Relaxed structures: Fm-3m TiN(100) on Fd-3m CoAl2O4(100)

4 cells of TiN(100) on 1 of CoAl2O4(100), with [01-1] along [011]; the film is strained by −4.7% and −4.7% in the plane and +1.7% along its normal. The learned potential PET-MAD placed the film on the substrate, for up to three pairs of terminations. DFT then relaxed up to 6 Å on each side of the interface, with the rest of the substrate held and the rest of the film rigid, and the same atoms of each slab alone.

The interface (18 Al, 9 Co, 24 N, 36 O and 24 Ti atoms), relaxed in r2SCAN+rVV10:
111
Lattice="5.7049 0 0 0 5.7049 0 0 0 44.8" pbc="T T F"
O 1.215 5.287 6.634
O 4.208 3.502 7.124
Al 5.591 4.462 7.212
Co 2.369 5.655 8.023
Al 4.192 2.875 8.846
O 5.655 1.711 8.933
O 0.076 4.184 8.987
O 2.759 1.579 9.055
O 2.737 4.114 9.211
Al 1.321 2.836 9.273
Co 5.692 0.146 10.054
O 4.084 2.843 10.915
Al 2.868 1.418 11.075
O 1.577 2.819 11.06
Al 2.855 4.276 11.075
O 1.582 0.011 11.183
O 4.117 0.002 11.174
Co 5.626 2.852 12.091
O 2.852 1.263 12.973
O 2.852 4.442 12.973
Al 1.426 0 13.088
Al 4.279 0 13.088
O 0 1.263 13.204
O 0 4.442 13.204
Co 2.852 2.852 14.097
O 1.263 0 14.989
O 4.442 0 14.989
Al 0 1.426 15.105
Al 0 4.279 15.105
O 1.263 2.852 15.221
O 4.442 2.852 15.221
Co 2.852 0 16.114
O 0 1.59 17.006
O 0 4.115 17.006
Al 1.426 2.852 17.122
Al 4.279 2.852 17.122
O 2.852 1.59 17.238
O 2.852 4.115 17.238
Co 0 0 18.131
O 1.59 2.852 19.023
O 4.115 2.852 19.023
Al 2.852 1.426 19.139
Al 2.852 4.279 19.139
O 1.59 0 19.255
O 4.115 0 19.255
Co 0.001 2.796 20.14
O 2.848 4.44 21.04
O 2.849 1.263 21.052
Al 1.434 0 21.152
Al 4.268 0.005 21.164
O 5.701 4.444 21.188
O 0.004 1.229 21.297
Co 2.761 2.857 22.185
Al 5.7 4.194 22.988
O 1.266 5.636 23.119
O 4.452 5.62 23.078
Al 0.061 1.389 23.239
O 1.161 2.853 23.219
O 4.426 2.826 23.255
Co 2.861 0.019 24.313
Al 3.737 2.351 24.889
O 5.425 1.47 25.091
O 3.082 3.989 25.24
Ti 5.695 1.238 26.891
Ti 2.827 4.101 27.072
Ti 2.817 1.212 27.348
N 4.267 2.646 27.296
N 1.39 2.653 27.327
N 1.381 5.511 27.261
N 4.281 5.521 27.349
Ti 5.685 4.087 27.479
N 2.83 1.227 29.437
N 5.685 1.228 29.445
N 2.83 4.08 29.405
Ti 1.409 2.643 29.476
Ti 4.25 2.641 29.47
N 5.683 4.08 29.455
Ti 1.409 5.516 29.488
Ti 4.254 5.517 29.478
Ti 2.833 1.227 31.533
Ti 5.684 4.079 31.532
Ti 5.684 1.227 31.616
N 1.406 2.653 31.645
N 4.258 2.653 31.642
Ti 2.833 4.079 31.6
N 1.406 5.506 31.643
N 4.259 5.506 31.648
N 2.833 1.226 33.769
N 5.685 1.226 33.769
Ti 1.406 2.654 33.796
Ti 4.258 2.654 33.796
N 2.833 4.079 33.769
N 5.685 4.079 33.769
Ti 1.406 5.506 33.796
Ti 4.258 5.506 33.796
Ti 2.83 1.226 35.911
Ti 5.682 1.226 35.911
N 1.405 2.652 35.929
N 4.257 2.652 35.929
Ti 2.83 4.078 35.911
Ti 5.682 4.078 35.911
N 1.405 5.504 35.929
N 4.257 5.504 35.929
Ti 1.405 2.652 37.955
Ti 4.258 2.652 37.955
Ti 1.405 5.505 37.955
Ti 4.258 5.505 37.955
N 2.832 1.227 38.193
N 5.684 1.227 38.193
N 2.832 4.08 38.193
N 5.684 4.08 38.193

The strained slab of Fm-3m TiN(100) alone (24 N and 24 Ti atoms), relaxed in r2SCAN+rVV10:
48
Lattice="5.7049 0 0 0 5.7049 0 0 0 24" pbc="T T F"
N 1.409 2.651 6.525
N 4.261 2.651 6.525
N 1.409 5.503 6.525
N 4.261 5.503 6.525
Ti 2.835 1.225 6.735
Ti 5.687 1.225 6.735
Ti 2.835 4.077 6.735
Ti 5.687 4.077 6.735
N 2.835 1.225 8.75
N 5.687 1.225 8.75
N 2.835 4.077 8.75
N 5.687 4.077 8.75
Ti 1.409 2.651 8.785
Ti 4.261 2.651 8.785
Ti 1.409 5.504 8.785
Ti 4.261 5.504 8.785
Ti 2.835 1.225 10.875
Ti 5.688 1.225 10.875
N 1.409 2.651 10.936
N 4.261 2.651 10.936
Ti 2.835 4.077 10.875
Ti 5.688 4.077 10.875
N 1.409 5.504 10.936
N 4.261 5.504 10.936
N 2.836 1.224 13.063
N 5.688 1.224 13.063
Ti 1.409 2.652 13.091
Ti 4.261 2.652 13.091
N 2.836 4.077 13.063
N 5.688 4.077 13.063
Ti 1.409 5.504 13.091
Ti 4.261 5.504 13.091
Ti 2.832 1.224 15.205
Ti 5.685 1.224 15.205
N 1.408 2.65 15.223
N 4.26 2.65 15.223
Ti 2.832 4.076 15.205
Ti 5.685 4.076 15.205
N 1.408 5.502 15.223
N 4.26 5.502 15.223
Ti 1.408 2.65 17.249
Ti 4.261 2.65 17.249
Ti 1.408 5.503 17.249
Ti 4.261 5.503 17.249
N 2.834 1.225 17.487
N 5.687 1.225 17.487
N 2.834 4.078 17.487
N 5.687 4.078 17.487

The interface (18 Al, 9 Co, 24 N, 36 O and 24 Ti atoms), relaxed in r2SCAN+rVV10:
111
Lattice="5.7049 0 0 0 5.7049 0 0 0 44.8" pbc="T T F"
O 1.255 5.503 6.556
O 4.094 4.053 7.075
Al 5.629 4.783 7.222
Co 2.711 5.496 7.714
O 5.605 1.723 8.73
Al 4.186 2.963 8.769
O 2.789 1.593 8.884
O 0.092 4.169 8.898
Al 1.334 2.791 9.12
O 2.704 4.104 9.134
Co 5.703 0.186 9.94
O 4.093 2.849 10.79
Al 2.878 1.41 10.929
O 1.567 2.779 10.928
O 4.118 0 11.049
Al 2.834 4.267 10.967
O 1.576 0.01 11.061
Co 5.631 2.852 11.971
O 2.852 1.263 12.849
O 2.852 4.442 12.849
Al 1.426 0 12.965
Al 4.279 0 12.965
O 0 1.263 13.08
O 0 4.442 13.08
Co 2.852 2.852 13.973
O 1.263 0 14.866
O 4.442 0 14.866
Al 0 1.426 14.982
Al 0 4.279 14.982
O 1.263 2.852 15.097
O 4.442 2.852 15.097
Co 2.852 0 15.99
O 0 1.59 16.883
O 0 4.115 16.883
Al 1.426 2.852 16.999
Al 4.279 2.852 16.999
O 2.852 1.59 17.114
O 2.852 4.115 17.114
Co 0 0 18.007
O 1.59 2.852 18.9
O 4.115 2.852 18.9
Al 2.852 1.426 19.016
Al 2.852 4.279 19.016
O 1.59 0 19.131
O 4.115 0 19.131
Co 0.001 2.853 19.995
O 2.847 1.267 20.93
O 2.848 4.438 20.93
Al 1.433 0 21.013
Al 4.252 0 21.031
O 5.674 1.255 21.11
O 5.674 4.45 21.11
Co 2.842 2.853 22.125
O 1.24 0 22.93
Al 0.043 1.456 22.941
Al 0.043 4.249 22.941
O 4.495 0 22.989
O 1.163 2.853 23.078
O 4.484 2.853 23.409
Co 2.824 0 24.087
Al 3.723 2.852 25.061
O 2.778 1.429 25.288
O 2.779 4.276 25.288
N 4.422 2.851 26.811
Ti 2.833 1.398 27.273
Ti 2.833 4.305 27.273
N 1.404 5.704 27.345
N 4.287 5.704 27.444
Ti 0.007 1.432 27.502
N 1.449 2.851 27.476
Ti 0.007 4.271 27.502
N 0.007 1.427 29.512
N 2.868 1.43 29.497
N 0.007 4.276 29.512
N 2.868 4.273 29.497
Ti 1.457 2.851 29.605
Ti 1.455 5.704 29.551
Ti 4.271 5.704 29.6
Ti 4.272 2.851 29.674
Ti 0.011 1.425 31.654
Ti 2.861 1.424 31.66
N 1.436 2.851 31.748
N 4.287 2.851 31.736
Ti 0.011 4.277 31.654
Ti 2.861 4.278 31.66
N 1.435 5.704 31.732
N 4.288 5.704 31.743
N 0.011 1.424 33.853
N 2.864 1.424 33.853
Ti 1.437 2.852 33.88
Ti 4.289 2.852 33.88
N 0.011 4.277 33.853
N 2.864 4.277 33.853
Ti 1.437 5.704 33.88
Ti 4.289 5.704 33.88
Ti 0.008 1.424 35.995
Ti 2.86 1.424 35.995
N 1.436 2.85 36.013
N 4.288 2.85 36.013
Ti 0.008 4.276 35.995
Ti 2.86 4.276 35.995
N 1.436 5.702 36.013
N 4.288 5.702 36.013
Ti 1.436 2.85 38.039
Ti 4.289 2.85 38.039
Ti 1.436 5.702 38.039
Ti 4.289 5.702 38.039
N 0.01 1.425 38.277
N 2.863 1.425 38.277
N 0.01 4.278 38.277
N 2.863 4.278 38.277
